Relaxed structures from a DFT study of an O vacancy in a stack of monoclinic HfO2(010) between Mo(110) electrodes with 5.6 more O per nm²

They can include metastable forms and reference structures, such as a clean host or a free molecule. Learned potentials proposed many of the starting structures, and made any amorphous part.

A periodic cell (Hf56Mo75O123, net moment 1 μB), relaxed in r2SCAN:
254
Lattice="10.59 0 0 -1.6816 10.0883 0 -0.1836 -0.7258 30.254" pbc="T T T"
Mo 4.963 2.482 0.044
Mo 7.85 5.642 0.007
Mo 7.55 0.49 0.108
Mo 7.619 3.087 0.085
Mo -0.223 3.841 0.121
Mo -0.073 6.461 0.065
Mo 8.095 8.362 0.089
Mo 0.168 9.121 0.114
Mo 6.161 1.385 2.142
Mo 3.74 3.437 2.136
Mo 3.98 6.123 2.12
Mo 4.212 8.789 2.114
Mo 0.758 0.048 2.171
Mo 3.462 0.721 2.16
Mo 8.942 2.095 2.238
Mo 1.008 2.715 2.171
Mo 6.433 4.106 2.239
Mo 9.119 4.777 2.24
Mo 1.281 5.448 2.217
Mo 6.649 6.78 2.214
Mo -1.195 7.421 2.224
Mo 1.512 8.102 2.203
Mo 6.971 9.494 2.156
Mo 7.4 0.41 4.382
Mo 10.1 1.07 4.394
Mo 2.241 1.752 4.38
Mo 4.932 2.418 4.368
Mo 7.651 3.099 4.385
Mo -0.212 3.769 4.43
Mo 2.503 4.459 4.381
Mo 5.181 5.107 4.401
Mo 7.914 5.779 4.429
Mo 0.038 6.448 4.434
Mo 2.762 7.14 4.398
Mo 5.464 7.798 4.388
Mo 8.182 8.474 4.429
Mo 0.293 9.136 4.416
Mo 3.013 9.812 4.363
Mo 6.194 1.386 6.516
Mo 1.055 2.769 6.54
Mo 0.763 0.036 6.647
Mo 3.489 0.748 6.588
Mo 8.908 2.064 6.607
Mo 3.721 3.442 6.638
Mo 6.396 4.091 6.559
Mo 9.163 4.773 6.625
Mo 6.667 6.78 6.622
Mo 1.514 8.139 6.625
Mo 4.239 8.815 6.605
Mo 6.95 9.451 6.621
Mo 1.265 5.465 6.665
Mo 3.958 6.133 6.659
Mo -1.207 7.427 6.685
Mo 3.049 9.847 8.642
Mo 10.196 1.293 8.673
Mo 5.02 2.376 8.718
Mo 7.582 2.947 8.685
Mo 7.854 5.627 8.732
Mo 0.242 9.192 8.735
Mo 7.385 0.383 8.834
Mo 2.238 1.735 8.782
Mo 2.411 4.302 8.824
Mo 5.273 5.1 8.829
Mo 5.447 7.792 8.841
Mo -0.2 3.898 8.86
Mo 0.071 6.541 8.937
Mo 2.692 7.244 8.884
Mo 7.996 8.435 8.909
O 9.32 0.09 9.989
O 3.554 5.446 10.064
O 9.423 5.407 10.209
O -0.949 8.127 10.255
O 2.128 0.246 10.638
O -0.249 2.527 10.553
O 2.395 2.894 10.555
O 6.526 5.27 10.617
O 4.069 7.901 10.555
O 6.806 7.863 10.594
O 5.002 2.784 10.699
O 7.758 2.937 10.69
O 1.363 7.113 10.665
O 7.011 0.362 10.95
Hf 8.797 1.407 11.53
Hf 3.655 1.464 11.491
Hf 8.064 6.43 11.508
Hf 2.928 6.442 11.732
Hf 0.298 8.669 11.892
Hf 0.972 3.421 11.965
Hf 6.338 3.634 11.975
Hf 5.471 8.731 11.974
O 2.071 9.706 12.5
O 2.618 4.678 12.637
O 8.877 -0.305 12.706
O 7.977 4.801 12.744
O -1.173 7.347 12.899
O -0.407 2.231 13.067
O 2.257 2.187 13.063
O 4.892 2.277 13.127
O 6.764 7.298 13.13
O 4.12 7.373 13.107
O 7.551 2.29 13.159
O 1.496 7.345 13.186
O 0.073 4.74 13.323
O 5.302 4.812 13.359
O -0.648 9.748 13.413
O 6.294 -0.316 13.573
Hf 3.675 3.686 14.108
Hf 8.974 3.682 14.103
Hf 8.169 8.699 14.071
Hf 2.865 8.767 14.159
Hf 0.156 6.436 14.52
Hf 0.977 1.355 14.574
Hf 6.273 1.43 14.589
Hf 5.464 6.467 14.569
O 3.708 5.411 15.238
O 9.037 5.389 15.237
O 9.864 0.317 15.261
O 4.507 0.385 15.257
O 2.404 2.788 15.587
O 7.719 2.809 15.639
O -1.042 7.822 15.648
O 6.896 7.862 15.627
O -0.232 2.793 15.685
O 5.047 2.834 15.717
O 4.237 7.847 15.714
O 1.589 7.872 15.666
O 1.075 5.399 16.015
O 6.382 5.389 16.032
O 1.885 0.362 16.101
O 7.196 0.378 16.11
Hf 3.633 1.435 16.735
Hf 8.942 1.409 16.714
Hf 8.107 6.448 16.679
Hf 2.81 6.467 16.716
Hf 1.052 3.681 17.124
Hf 0.224 8.7 17.148
Hf 6.356 3.668 17.155
Hf 5.516 8.723 17.162
O 2.794 4.722 17.812
O 8.098 4.728 17.823
O 3.603 -0.3 17.869
O 8.921 -0.293 17.912
O -0.364 2.268 18.207
O 4.925 2.283 18.217
O -1.209 7.321 18.175
O 4.083 7.332 18.216
O 2.28 2.3 18.265
O 7.575 2.29 18.281
O 1.434 7.321 18.29
O 6.742 7.312 18.262
O 6.263 -0.32 18.649
O 0.157 4.707 18.65
O 5.448 4.734 18.649
O 0.944 -0.329 18.698
Hf 3.716 3.701 19.312
Hf 8.994 3.676 19.292
Hf 8.17 8.632 19.268
Hf 2.862 8.721 19.319
Hf 1.055 1.433 19.698
Hf 6.299 1.416 19.742
Hf 5.446 6.47 19.743
Hf 0.177 6.438 19.763
O 3.714 5.424 20.414
O 9.02 5.402 20.413
O 4.58 0.354 20.456
O 2.436 2.807 20.782
O 7.721 2.827 20.782
O 1.589 7.845 20.798
O 6.898 7.867 20.767
O -0.235 2.645 20.861
O 5.079 2.808 20.86
O -1.06 7.85 20.852
O 4.244 7.853 20.889
O 7.327 0.344 21.156
O 1.869 0.374 21.239
O 1.078 5.38 21.23
O 6.36 5.435 21.234
Hf 3.646 1.419 21.915
Hf 2.809 6.473 21.931
Hf 8.105 6.474 21.904
Hf 8.909 1.483 21.976
Hf 6.346 3.702 22.32
Hf 0.229 8.721 22.346
Hf 5.531 8.722 22.335
Hf 1.076 3.644 22.35
O 3.636 -0.305 23.033
O 9.004 -0.304 22.955
O 2.801 4.718 22.996
O 8.099 4.733 22.974
O -0.349 2.296 23.397
O 4.932 2.291 23.363
O 7.589 2.279 23.394
O 1.446 7.33 23.422
O 4.083 7.349 23.418
O 6.736 7.349 23.422
O -1.198 7.352 23.371
O 2.289 2.278 23.469
O 6.281 -0.284 23.773
O 0.176 4.739 23.799
O 5.449 4.737 23.815
O 1.052 -0.31 23.865
Hf 3.709 3.68 24.495
Hf 9.022 3.723 24.485
Hf 2.888 8.76 24.531
Hf 8.21 8.754 24.484
Hf 6.272 1.443 24.922
Hf 0.19 6.451 24.922
Hf 5.472 6.457 24.944
Hf 1.05 1.399 25.015
O 3.748 5.371 25.624
O 9.032 5.443 25.574
O 9.955 0.332 25.67
O 4.625 0.364 25.712
O 7.684 2.874 25.866
O 1.615 7.81 25.907
O 6.947 7.874 25.903
O -0.259 2.821 25.997
O 5.085 2.827 26.005
O 2.393 2.879 25.978
O -1.003 7.873 26.067
O 7.307 0.329 26.242
O 4.268 7.787 26.16
O 1.049 5.409 26.428
O 6.417 5.475 26.402
O 2.098 0.368 26.474
Hf 8.878 1.521 27.038
Hf 2.8 6.364 27.133
Hf 8.179 6.521 27.142
Hf 3.683 1.678 27.162
Hf 5.693 8.759 27.384
Hf 6.42 3.754 27.527
Hf 0.32 8.654 27.457
Hf 0.857 3.631 27.619
O 8.09 4.835 28.217
O 7.382 2.183 28.302
O 8.709 -0.09 28.369
O 2 7.803 28.424
O -0.471 2.228 28.497
O 2.163 2.35 28.505
O 4.716 3.066 28.493
O 2.142 4.951 28.542
O 6.812 7.385 28.477
O -0.86 7.199 28.603
O 3.949 0.473 28.818
O 4.22 6.066 28.817
O 1.085 -0.267 28.921
O 4.493 8.796 29.024
Mo 9.912 0.385 30.073
Mo 2.096 1.014 30.215
Mo 2.181 3.662 30.243
Mo 5.013 4.457 30.164
Mo 2.476 6.35 30.174
Mo 5.38 7.071 30.18
Mo 2.651 8.995 30.181

A periodic cell (Hf56Mo75O123, net moment 1 μB), relaxed in r2SCAN:
254
Lattice="10.59 0 0 -1.6816 10.0883 0 -0.1836 -0.7258 30.254" pbc="T T T"
Mo 2.196 1.762 0.032
Mo 4.971 2.468 0.017
Mo 2.355 4.401 -0.002
Mo 7.849 5.647 0.009
Mo 7.548 0.483 0.111
Mo 7.604 3.08 0.085
Mo -0.231 3.844 0.115
Mo -0.073 6.469 0.075
Mo 8.096 8.352 0.086
Mo 0.181 9.145 0.11
Mo 3.452 0.73 2.148
Mo 6.153 1.383 2.141
Mo 3.743 3.439 2.135
Mo 3.976 6.124 2.12
Mo 4.203 8.788 2.106
Mo 0.744 0.033 2.183
Mo 8.932 2.096 2.242
Mo 1.001 2.714 2.166
Mo 6.423 4.105 2.236
Mo 9.112 4.773 2.24
Mo 1.273 5.45 2.222
Mo 6.644 6.78 2.218
Mo -1.199 7.419 2.226
Mo 1.513 8.106 2.204
Mo 6.964 9.492 2.157
Mo 7.39 0.408 4.382
Mo 10.095 1.073 4.396
Mo 2.234 1.75 4.381
Mo 4.925 2.414 4.364
Mo 7.643 3.097 4.385
Mo -0.224 3.772 4.44
Mo 2.496 4.453 4.377
Mo 5.176 5.106 4.403
Mo 7.905 5.78 4.428
Mo 0.033 6.448 4.436
Mo 2.756 7.139 4.398
Mo 5.457 7.796 4.387
Mo 8.174 8.472 4.435
Mo 0.289 9.136 4.415
Mo 3.009 9.81 4.365
Mo 6.187 1.385 6.518
Mo 1.049 2.768 6.542
Mo 0.757 0.035 6.648
Mo 3.483 0.747 6.589
Mo 8.898 2.061 6.61
Mo 3.714 3.441 6.639
Mo 6.389 4.09 6.558
Mo 9.157 4.77 6.622
Mo 6.662 6.778 6.624
Mo 1.509 8.139 6.626
Mo 4.233 8.814 6.607
Mo 6.944 9.449 6.621
Mo 1.258 5.467 6.67
Mo 3.952 6.131 6.657
Mo -1.213 7.425 6.686
Mo 3.045 9.844 8.644
Mo 10.191 1.291 8.673
Mo 5.017 2.373 8.718
Mo 7.579 2.947 8.685
Mo 7.847 5.626 8.735
Mo 0.235 9.19 8.736
Mo 7.382 0.382 8.836
Mo 2.234 1.731 8.784
Mo 2.411 4.299 8.824
Mo 5.268 5.102 8.831
Mo 5.442 7.787 8.843
Mo -0.204 3.895 8.86
Mo 0.07 6.535 8.932
Mo 2.689 7.239 8.884
Mo 7.991 8.433 8.91
O 9.315 0.089 9.989
O 3.549 5.445 10.065
O 9.418 5.407 10.207
O -0.958 8.129 10.264
O 2.131 0.245 10.636
O -0.25 2.526 10.553
O 2.394 2.893 10.555
O 6.526 5.269 10.616
O 4.063 7.902 10.553
O 6.801 7.862 10.594
O 5.002 2.785 10.698
O 7.758 2.936 10.69
O 1.357 7.112 10.664
O 7.008 0.362 10.95
Hf 8.797 1.407 11.532
Hf 3.655 1.464 11.492
Hf 8.064 6.434 11.509
Hf 2.923 6.443 11.733
Hf 0.295 8.668 11.892
Hf 0.973 3.421 11.965
Hf 6.338 3.634 11.976
Hf 5.469 8.731 11.975
O 2.071 9.706 12.5
O 2.619 4.678 12.636
O 7.979 4.801 12.741
O 7.194 9.782 12.706
O -1.173 7.346 12.902
O -0.407 2.23 13.067
O 2.257 2.186 13.063
O 4.893 2.277 13.126
O 6.764 7.298 13.129
O 4.119 7.373 13.106
O 7.551 2.291 13.159
O 1.495 7.345 13.186
O 0.075 4.74 13.323
O 5.305 4.81 13.361
O -0.649 9.748 13.413
O 6.294 -0.317 13.574
Hf 3.676 3.685 14.109
Hf 8.975 3.683 14.102
Hf 8.17 8.699 14.072
Hf 2.865 8.766 14.16
Hf 0.156 6.436 14.521
Hf 0.978 1.355 14.575
Hf 6.274 1.429 14.59
Hf 5.465 6.467 14.57
O 3.709 5.411 15.237
O 9.037 5.389 15.236
O 9.864 0.317 15.261
O 4.507 0.384 15.258
O 2.406 2.787 15.587
O 7.72 2.809 15.638
O -1.041 7.822 15.649
O 6.896 7.862 15.626
O -0.231 2.793 15.684
O 5.048 2.835 15.717
O 4.237 7.846 15.714
O 1.589 7.871 15.665
O 1.075 5.399 16.016
O 6.383 5.39 16.034
O 1.886 0.362 16.101
O 7.198 0.378 16.11
Hf 3.635 1.435 16.736
Hf 8.943 1.409 16.714
Hf 8.108 6.448 16.68
Hf 2.811 6.466 16.716
Hf 1.054 3.68 17.124
Hf 0.226 8.7 17.15
Hf 6.358 3.668 17.154
Hf 5.519 8.722 17.161
O 2.797 4.721 17.811
O 8.101 4.728 17.822
O 3.604 -0.302 17.869
O 8.923 -0.293 17.912
O -0.361 2.267 18.206
O 4.928 2.283 18.216
O -1.206 7.321 18.176
O 4.086 7.331 18.216
O 2.282 2.3 18.266
O 7.578 2.29 18.281
O 1.437 7.32 18.29
O 6.746 7.312 18.262
O 6.265 -0.321 18.649
O 5.451 4.733 18.65
O 0.946 -0.329 18.7
O 0.161 4.705 18.651
Hf 3.719 3.7 19.312
Hf 8.997 3.675 19.292
Hf 8.173 8.631 19.268
Hf 2.865 8.72 19.319
Hf 1.056 1.433 19.699
Hf 6.302 1.415 19.741
Hf 5.449 6.469 19.742
Hf 0.18 6.436 19.764
O 3.717 5.423 20.414
O 9.022 5.403 20.412
O 4.582 0.355 20.453
O 2.438 2.806 20.785
O 7.723 2.827 20.782
O 1.593 7.842 20.799
O 6.903 7.866 20.766
O -0.233 2.646 20.858
O 5.082 2.809 20.859
O -1.056 7.85 20.853
O 4.247 7.852 20.888
O 7.333 0.343 21.154
O 1.868 0.374 21.242
O 1.081 5.378 21.233
O 6.363 5.436 21.236
Hf 3.651 1.418 21.916
Hf 2.813 6.47 21.933
Hf 8.11 6.474 21.906
Hf 8.914 1.482 21.975
Hf 6.351 3.702 22.319
Hf 0.234 8.719 22.345
Hf 5.537 8.719 22.332
Hf 1.082 3.643 22.353
O 3.644 -0.311 23.022
O 9.015 -0.306 22.951
O 2.807 4.715 22.998
O 8.104 4.732 22.973
O -0.342 2.296 23.392
O 4.936 2.293 23.359
O 7.595 2.279 23.393
O 1.451 7.329 23.426
O 4.09 7.345 23.416
O 6.742 7.349 23.423
O -1.193 7.351 23.375
O 2.296 2.276 23.474
O 6.291 -0.288 23.769
O 0.181 4.742 23.8
O 5.454 4.736 23.818
O 1.061 -0.314 23.87
Hf 3.716 3.678 24.5
Hf 9.029 3.725 24.484
Hf 2.891 8.758 24.528
Hf 8.216 8.755 24.484
Hf 6.276 1.441 24.915
Hf 0.196 6.453 24.927
Hf 5.476 6.457 24.943
Hf 1.058 1.396 25.015
O 3.756 5.37 25.627
O 9.036 5.444 25.575
O 9.958 0.332 25.67
O 4.62 0.371 25.675
O 7.691 2.878 25.866
O 1.619 7.813 25.913
O 6.951 7.876 25.904
O -0.25 2.818 25.986
O 5.095 2.826 26.004
O 2.39 2.884 25.986
O -0.998 7.873 26.081
O 7.306 0.334 26.244
O 4.272 7.788 26.161
O 1.058 5.404 26.427
O 6.426 5.479 26.401
O 2.104 0.37 26.483
Hf 8.882 1.528 27.036
Hf 2.804 6.362 27.133
Hf 8.183 6.523 27.143
Hf 3.707 1.663 27.171
Hf 5.696 8.762 27.382
Hf 6.425 3.755 27.523
Hf 0.325 8.664 27.47
Hf 0.904 3.601 27.597
O 8.087 4.841 28.226
O 7.383 2.185 28.301
O 8.711 -0.083 28.372
O 2.003 7.791 28.432
O -0.467 2.26 28.478
O 2.197 2.32 28.53
O 4.72 3.087 28.494
O 2.151 4.94 28.536
O 6.818 7.388 28.475
O -0.861 7.208 28.626
O 4.138 0.444 28.718
O 4.22 6.063 28.824
O 1.064 -0.256 28.932
O 4.517 8.762 29.038
Mo 9.894 0.381 30.082
Mo 5.011 4.454 30.166
Mo 2.464 6.348 30.174
Mo 5.383 7.064 30.183
Mo 2.642 9.018 30.16

A periodic cell (Hf56Mo75O123), relaxed in r2SCAN:
254
Lattice="10.59 0 0 -1.6816 10.0883 0 -0.1836 -0.7258 30.254" pbc="T T T"
Mo 4.975 2.48 0.045
Mo 7.86 5.636 0.005
Mo 7.561 0.487 0.1
Mo 7.631 3.081 0.086
Mo -0.211 3.828 0.119
Mo -0.065 6.452 0.068
Mo 8.117 8.341 0.058
Mo 0.194 9.107 0.109
Mo 6.174 1.381 2.145
Mo 3.748 3.433 2.134
Mo 3.99 6.118 2.12
Mo 4.222 8.784 2.113
Mo 6.984 9.489 2.147
Mo 0.769 0.039 2.156
Mo 3.477 0.717 2.165
Mo 8.956 2.088 2.237
Mo 1.02 2.711 2.17
Mo 6.444 4.102 2.239
Mo 9.13 4.771 2.241
Mo 1.292 5.442 2.217
Mo 6.66 6.78 2.208
Mo -1.183 7.416 2.22
Mo 1.524 8.097 2.204
Mo 7.411 0.406 4.382
Mo 10.11 1.067 4.395
Mo 2.249 1.747 4.379
Mo 4.945 2.416 4.368
Mo 7.661 3.096 4.384
Mo -0.202 3.765 4.429
Mo 2.512 4.455 4.382
Mo 5.189 5.104 4.4
Mo 7.923 5.777 4.429
Mo 0.046 6.443 4.434
Mo 2.771 7.138 4.4
Mo 5.475 7.795 4.386
Mo 8.193 8.472 4.425
Mo 0.302 9.132 4.414
Mo 3.024 9.808 4.363
Mo 6.202 1.384 6.515
Mo 1.062 2.767 6.542
Mo 0.772 0.036 6.648
Mo 3.497 0.747 6.586
Mo 8.916 2.064 6.607
Mo 3.728 3.44 6.641
Mo 6.404 4.09 6.562
Mo 9.168 4.774 6.625
Mo 6.674 6.778 6.618
Mo 1.524 8.137 6.624
Mo 4.247 8.815 6.609
Mo 6.957 9.447 6.622
Mo 1.272 5.462 6.663
Mo 3.967 6.131 6.658
Mo -1.199 7.427 6.684
Mo 3.06 9.843 8.643
Mo 10.202 1.295 8.676
Mo 5.026 2.37 8.719
Mo 7.582 2.946 8.692
Mo 7.861 5.632 8.737
Mo 0.255 9.193 8.734
Mo 7.403 0.392 8.835
Mo 2.246 1.732 8.788
Mo 2.414 4.309 8.822
Mo 5.277 5.107 8.837
Mo 5.454 7.778 8.849
Mo -0.202 3.903 8.861
Mo 0.076 6.544 8.943
Mo 2.7 7.235 8.885
Mo 8 8.435 8.908
O 9.322 0.092 9.986
O 3.551 5.454 10.065
O 9.421 5.417 10.21
O -0.929 8.135 10.231
O -0.251 2.531 10.543
O 2.388 2.906 10.545
O 4.066 7.913 10.537
O 2.132 0.255 10.624
O 6.523 5.269 10.608
O 6.803 7.863 10.586
O 4.998 2.784 10.694
O 7.753 2.943 10.69
O 1.367 7.112 10.654
O 7.013 0.365 10.935
Hf 8.795 1.416 11.54
Hf 3.644 1.478 11.51
Hf 8.05 6.429 11.53
Hf 2.922 6.447 11.746
Hf 0.294 8.677 11.9
Hf 0.963 3.431 11.971
Hf 6.328 3.633 11.989
Hf 5.468 8.741 11.983
O 2.069 9.713 12.49
O 2.61 4.683 12.633
O 8.872 -0.303 12.697
O 7.964 4.803 12.744
O -1.18 7.358 12.883
O -0.415 2.242 13.057
O 2.249 2.192 13.052
O 4.885 2.291 13.121
O 6.759 7.304 13.123
O 4.118 7.385 13.098
O 7.544 2.294 13.157
O 1.489 7.354 13.178
O 0.065 4.751 13.317
O 5.296 4.822 13.352
O -0.65 9.757 13.403
O 6.288 -0.305 13.567
Hf 3.671 3.694 14.124
Hf 8.971 3.693 14.121
Hf 8.167 8.704 14.079
Hf 2.861 8.774 14.171
Hf 0.152 6.439 14.539
Hf 0.972 1.362 14.582
Hf 6.264 1.436 14.602
Hf 5.463 6.473 14.581
O 9.852 0.333 15.239
O 4.489 0.401 15.243
O 3.705 5.421 15.233
O 9.027 5.408 15.241
O 2.394 2.792 15.575
O 7.707 2.821 15.632
O -1.049 7.837 15.642
O 6.889 7.869 15.618
O -0.238 2.803 15.668
O 5.035 2.847 15.715
O 1.582 7.871 15.657
O 4.23 7.856 15.707
O 1.074 5.399 16.01
O 6.373 5.403 16.038
O 1.871 0.367 16.099
O 7.179 0.389 16.11
Hf 8.934 1.42 16.715
Hf 2.8 6.471 16.724
Hf 8.1 6.477 16.716
Hf 3.616 1.443 16.752
Hf 1.045 3.675 17.142
Hf 6.348 3.682 17.163
Hf 0.212 8.704 17.16
Hf 5.516 8.725 17.168
O 3.618 -0.306 17.847
O 2.789 4.726 17.812
O 8.088 4.74 17.823
O 8.93 -0.296 17.861
O -0.373 2.295 18.181
O 4.92 2.284 18.218
O 4.075 7.336 18.213
O -1.213 7.353 18.185
O 2.266 2.304 18.262
O 7.568 2.299 18.271
O 1.433 7.326 18.286
O 6.725 7.328 18.268
O 0.149 4.73 18.638
O 0.976 -0.324 18.697
O 6.279 -0.324 18.664
O 5.437 4.736 18.651
Hf 3.701 3.694 19.316
Hf 8.997 3.677 19.293
Hf 2.859 8.725 19.318
Hf 8.164 8.746 19.329
Hf 0.996 1.401 19.747
Hf 6.305 1.418 19.744
Hf 5.446 6.474 19.744
Hf 0.156 6.454 19.755
O 4.572 0.361 20.443
O 3.704 5.425 20.412
O 9.009 5.411 20.404
O 2.44 2.816 20.801
O 7.736 2.806 20.778
O 1.581 7.859 20.795
O 6.882 7.876 20.784
O -0.221 2.748 20.858
O 5.084 2.809 20.861
O -1.065 7.85 20.865
O 4.232 7.852 20.893
O 7.274 0.352 21.202
O 1.069 5.401 21.236
O 6.361 5.426 21.229
O 1.891 0.381 21.26
Hf 3.649 1.421 21.905
Hf 8.982 1.403 21.858
Hf 2.798 6.473 21.921
Hf 8.094 6.476 21.89
Hf 1.075 3.649 22.333
Hf 6.367 3.681 22.32
Hf 0.22 8.72 22.34
Hf 5.517 8.72 22.342
O 3.636 -0.305 23.038
O 8.978 -0.312 22.981
O 2.799 4.729 23.004
O 8.098 4.74 22.97
O -0.346 2.265 23.37
O 4.927 2.285 23.368
O 7.578 2.293 23.417
O -1.211 7.347 23.382
O 1.431 7.332 23.428
O 4.07 7.345 23.43
O 6.723 7.338 23.433
O 2.291 2.282 23.482
O 6.272 -0.298 23.803
O 0.163 4.723 23.8
O 5.445 4.728 23.818
O 1.042 -0.321 23.873
Hf 9.006 3.683 24.443
Hf 3.705 3.678 24.481
Hf 8.192 8.749 24.472
Hf 2.874 8.765 24.526
Hf 6.281 1.449 24.903
Hf 0.168 6.431 24.903
Hf 5.458 6.448 24.932
Hf 1.036 1.396 24.99
O 3.738 5.36 25.634
O 9.013 5.419 25.567
O 9.953 0.317 25.684
O 4.614 0.361 25.726
O 7.688 2.869 25.888
O 1.604 7.802 25.915
O 6.936 7.865 25.908
O -0.262 2.809 25.983
O 5.085 2.822 26.007
O 2.384 2.875 25.996
O -1.017 7.848 26.084
O 4.258 7.775 26.18
O 7.301 0.333 26.257
O 1.038 5.406 26.429
O 6.405 5.471 26.412
O 2.092 0.361 26.477
Hf 8.883 1.515 27.035
Hf 3.688 1.665 27.15
Hf 2.789 6.366 27.12
Hf 8.163 6.496 27.116
Hf 0.305 8.649 27.428
Hf 5.689 8.756 27.372
Hf 6.422 3.737 27.511
Hf 0.879 3.611 27.578
O 8.083 4.829 28.226
O 7.392 2.181 28.319
O 8.707 -0.096 28.386
O 1.974 7.798 28.445
O -0.457 2.233 28.488
O 2.171 2.343 28.516
O 4.727 3.056 28.5
O 2.143 4.942 28.536
O 6.806 7.379 28.483
O -0.885 7.202 28.649
O 3.946 0.476 28.836
O 4.215 6.064 28.827
O 1.103 -0.278 28.925
O 4.498 8.789 29.029
Mo 9.924 0.376 30.073
Mo 2.121 1.003 30.205
Mo 2.182 3.661 30.233
Mo 5.015 4.457 30.167
Mo 2.483 6.34 30.167
Mo 5.392 7.067 30.173
Mo 2.665 8.994 30.187
